Relaxed structures from a DFT study of the ligand transfer F* + TiCl4 → Cl* + TiFCl3, which hands Cl to a top Hf atom (originally bonded to 5 F and 1 O) on amorphous HfO2 with 6.7 F per nm²

They can include metastable forms and reference structures, such as a clean host or a free molecule. Learned potentials proposed many of the starting structures, and made any amorphous part.

A slab (Cl4F8H6Hf28O55Ti), relaxed in r2SCAN+rVV10 with the first 49 atoms held:
102
Lattice="11.0452 0 0 -0.3012 10.8186 0 0 0 32.5" pbc="T T F"
H 3.936 6.808 6
O 4.147 7.473 6.655
H 0.503 1.544 7.021
H 2.618 3.776 7.005
O 1.034 0.885 7.479
O 1.971 3.436 7.627
H 6.892 8.544 7.691
O 1.544 9.102 7.869
O 9.528 8.735 8.066
Hf 3.057 7.979 8.209
H 4.377 10.627 8.22
O 2.018 6.307 8.3
O 4.565 9.685 8.312
O 6.901 8.257 8.61
Hf -0.088 9.996 8.559
O 10.165 4.413 8.75
Hf 2.333 1.742 8.914
O 4.261 1.958 8.916
Hf 1.026 4.792 8.981
H 6.879 6.044 8.958
O 9.872 0.572 9.287
O 6.962 5.309 9.578
O 7.571 2.533 9.751
Hf 8.725 8.243 9.782
O 1.72 0.124 9.932
Hf 5.617 9.168 10.042
O 1.548 3.061 10.13
Hf 8.717 4.309 10.109
O 3.958 7.954 10.117
Hf 5.618 2.347 10.356
O 9.403 6.454 10.389
O 10.53 9.066 10.431
O 5.564 0.263 10.567
Hf 8.797 1.012 10.78
O 7.66 9.826 10.836
O 0.983 5.385 10.872
O 5.046 4.194 10.951
O 6.887 7.56 10.973
O 9.74 2.813 11.216
Hf 6.206 5.764 11.69
O 1.466 8.172 11.661
Hf 0.733 10.249 11.7
Hf -0.152 6.857 11.828
Hf 0.517 3.438 11.92
O 7.726 4.499 11.956
O 4.279 2.079 12.061
O 6.846 1.814 12.203
Hf 3.387 7.977 12.179
O 5.192 9.052 12.168
O 9.955 0.177 12.258
O 0.974 1.496 12.32
O 4.186 6.146 12.366
O 10.295 5.047 12.613
O 2.796 10.211 12.596
Hf 5.135 0.308 12.671
Hf 7.39 8.706 12.734
Hf 4.053 3.95 12.83
O 9.41 8.119 12.805
O 2.065 4.092 13.188
O 6.87 6.838 13.386
O 6.69 10.456 13.506
Hf 7.422 3.184 13.591
O 5.795 4.384 13.651
O 0.427 9.894 13.712
O 0.4 6.863 13.932
Hf 10.751 1.072 13.978
O -0.033 3.156 14.22
O 2.962 8.097 14.223
O 8.829 1.782 14.294
O 4.447 0.123 14.649
O 3.81 2.759 14.613
Hf 10.295 5.138 14.6
Hf 2.212 10.123 14.741
O 8.308 4.747 14.764
Hf 10.14 8.609 14.757
O 1.582 1.207 14.926
O 7.887 8.684 14.899
O 6.487 1.915 15.036
Hf 1.906 3.316 15.109
Hf 7.859 0.188 15.156
Hf 7.5 6.618 15.249
O 9.562 10.511 15.323
O 3.3 5.218 15.393
Hf 1.902 6.87 15.408
O 9.491 6.832 15.62
F 5.482 7.178 15.711
O 0.845 5.032 15.834
O 0.954 8.64 15.853
Hf 4.779 1.653 15.955
F 3.053 0.117 16.713
F 5.232 3.667 16.654
F 6.291 10.798 16.667
Hf 4.632 5.596 16.78
F 2.792 2.668 16.963
F 6.78 5.677 16.954
F 3.178 7.155 17.033
Cl 0.233 1.507 17.655
Ti 2.334 1.211 18.441
Cl 4.776 1.365 18.531
F 4.173 5.308 18.59
Cl 1.807 10.103 19.432
Cl 2.194 2.608 20.105

A slab (Cl4F8H6Hf28O55Ti), relaxed in r2SCAN+rVV10 with the first 49 atoms held:
102
Lattice="11.0452 0 0 -0.3012 10.8186 0 0 0 32.5" pbc="T T F"
H 3.936 6.808 6
O 4.147 7.473 6.655
H 0.503 1.544 7.021
H 2.618 3.776 7.005
O 1.034 0.885 7.479
O 1.971 3.436 7.627
H 6.892 8.544 7.691
O 1.544 9.102 7.869
O 9.528 8.735 8.066
Hf 3.057 7.979 8.209
H 4.377 10.627 8.22
O 2.018 6.307 8.3
O 4.565 9.685 8.312
O 6.901 8.257 8.61
Hf -0.088 9.996 8.559
O 10.165 4.413 8.75
Hf 2.333 1.742 8.914
O 4.261 1.958 8.916
Hf 1.026 4.792 8.981
H 6.879 6.044 8.958
O 9.872 0.572 9.287
O 6.962 5.309 9.578
O 7.571 2.533 9.751
Hf 8.725 8.243 9.782
O 1.72 0.124 9.932
Hf 5.617 9.168 10.042
O 1.548 3.061 10.13
Hf 8.717 4.309 10.109
O 3.958 7.954 10.117
Hf 5.618 2.347 10.356
O 9.403 6.454 10.389
O 10.53 9.066 10.431
O 5.564 0.263 10.567
Hf 8.797 1.012 10.78
O 7.66 9.826 10.836
O 0.983 5.385 10.872
O 5.046 4.194 10.951
O 6.887 7.56 10.973
O 9.74 2.813 11.216
Hf 6.206 5.764 11.69
O 1.466 8.172 11.661
Hf 0.733 10.249 11.7
Hf -0.152 6.857 11.828
Hf 0.517 3.438 11.92
O 7.726 4.499 11.956
O 4.279 2.079 12.061
O 6.846 1.814 12.203
Hf 3.387 7.977 12.179
O 5.192 9.052 12.168
O 9.959 0.179 12.255
O 0.984 1.499 12.353
O 4.189 6.146 12.364
O 10.293 5.052 12.613
O 2.781 10.207 12.582
Hf 5.159 0.315 12.656
Hf 7.396 8.696 12.733
Hf 4.051 3.947 12.842
O 9.414 8.126 12.816
O 2.059 4.075 13.171
O 6.883 6.826 13.388
O 6.724 10.454 13.484
Hf 7.413 3.173 13.602
O 5.792 4.374 13.661
O 0.427 9.907 13.732
O 0.404 6.869 13.927
Hf 10.735 1.064 13.988
O -0.061 3.154 14.213
O 2.969 8.115 14.238
O 8.816 1.769 14.315
O 4.483 0.098 14.568
O 3.769 2.698 14.627
Hf 10.295 5.139 14.594
O 8.306 4.74 14.777
Hf 10.139 8.622 14.768
Hf 2.245 10.13 14.756
O 7.87 8.674 14.915
O 6.466 1.867 15
O 1.501 1.21 15.053
Hf 1.885 3.283 15.085
Hf 7.822 0.184 15.162
O 3.355 5.255 15.234
Hf 7.5 6.613 15.254
Hf 1.889 6.878 15.393
O 9.538 10.51 15.351
O 9.494 6.83 15.617
F 5.443 7.135 15.66
O 0.876 5.034 15.789
O 0.957 8.623 15.867
Hf 4.754 1.573 15.968
F 5.299 3.67 16.45
F 3.281 0.055 16.595
Hf 4.603 5.524 16.663
F 6.176 10.817 16.652
F 2.695 2.966 17.007
F 6.741 5.709 16.974
F 3.152 6.975 17.108
F 3.992 4.781 18.414
Cl 4.845 1.783 18.543
Cl 1.119 4.578 19.015
Ti 2.793 3.12 19.093
Cl 1.601 1.298 19.311
Cl 3.535 3.435 21.121

A slab (Cl4F8H6Hf28O55Ti), relaxed in r2SCAN+rVV10 with the first 49 atoms held:
102
Lattice="11.0452 0 0 -0.3012 10.8186 0 0 0 32.5" pbc="T T F"
H 3.936 6.808 6
O 4.147 7.473 6.655
H 0.503 1.544 7.021
H 2.618 3.776 7.005
O 1.034 0.885 7.479
O 1.971 3.436 7.627
H 6.892 8.544 7.691
O 1.544 9.102 7.869
O 9.528 8.735 8.066
Hf 3.057 7.979 8.209
H 4.377 10.627 8.22
O 2.018 6.307 8.3
O 4.565 9.685 8.312
O 6.901 8.257 8.61
Hf -0.088 9.996 8.559
O 10.165 4.413 8.75
Hf 2.333 1.742 8.914
O 4.261 1.958 8.916
Hf 1.026 4.792 8.981
H 6.879 6.044 8.958
O 9.872 0.572 9.287
O 6.962 5.309 9.578
O 7.571 2.533 9.751
Hf 8.725 8.243 9.782
O 1.72 0.124 9.932
Hf 5.617 9.168 10.042
O 1.548 3.061 10.13
Hf 8.717 4.309 10.109
O 3.958 7.954 10.117
Hf 5.618 2.347 10.356
O 9.403 6.454 10.389
O 10.53 9.066 10.431
O 5.564 0.263 10.567
Hf 8.797 1.012 10.78
O 7.66 9.826 10.836
O 0.983 5.385 10.872
O 5.046 4.194 10.951
O 6.887 7.56 10.973
O 9.74 2.813 11.216
Hf 6.206 5.764 11.69
O 1.466 8.172 11.661
Hf 0.733 10.249 11.7
Hf -0.152 6.857 11.828
Hf 0.517 3.438 11.92
O 7.726 4.499 11.956
O 4.279 2.079 12.061
O 6.846 1.814 12.203
Hf 3.387 7.977 12.179
O 5.192 9.052 12.168
O 9.966 0.179 12.253
O 0.987 1.497 12.339
O 4.177 6.137 12.354
Hf 5.15 0.303 12.642
O 2.783 10.209 12.585
O 10.327 5.056 12.651
Hf 4.057 3.958 12.814
O 9.413 8.114 12.823
Hf 7.394 8.714 12.75
O 2.08 4.096 13.176
O 6.796 6.868 13.394
O 6.712 10.478 13.503
Hf 7.428 3.178 13.577
O 5.786 4.36 13.631
O 0.428 9.9 13.724
Hf 10.761 1.06 13.986
O 0.404 6.852 14.001
O 0.001 3.157 14.213
O 3.005 8.112 14.226
O 8.835 1.758 14.273
O 4.492 0.095 14.569
O 8.29 4.81 14.571
O 3.812 2.725 14.718
Hf 10.264 5.12 14.667
Hf 10.135 8.588 14.781
Hf 2.229 10.147 14.763
O 7.863 8.698 14.899
O 1.579 1.189 14.992
O 6.511 1.943 15.034
Hf 1.917 3.299 15.091
Hf 7.858 0.196 15.168
Hf 7.418 6.554 15.227
O 3.286 5.216 15.427
Hf 1.97 6.915 15.43
O 9.558 10.513 15.352
O 9.419 6.819 15.621
Hf 4.82 1.546 15.941
F 5.53 7.106 15.922
O 1.003 8.694 15.854
O 0.861 5.075 15.974
F 6.565 5.065 16.469
F 6.472 0.129 16.698
F 3.374 0.224 16.694
Cl 9.605 3.692 16.975
Hf 4.582 5.487 16.981
F 3.217 7.173 17.049
F 1.555 2.929 17.1
F 4.781 3.328 17.125
Ti 0.562 4.467 17.952
Cl -0.008 6.55 18.441
F 5.341 6.267 18.558
Cl 2.806 4.844 18.747
Cl 0.063 3.394 19.801
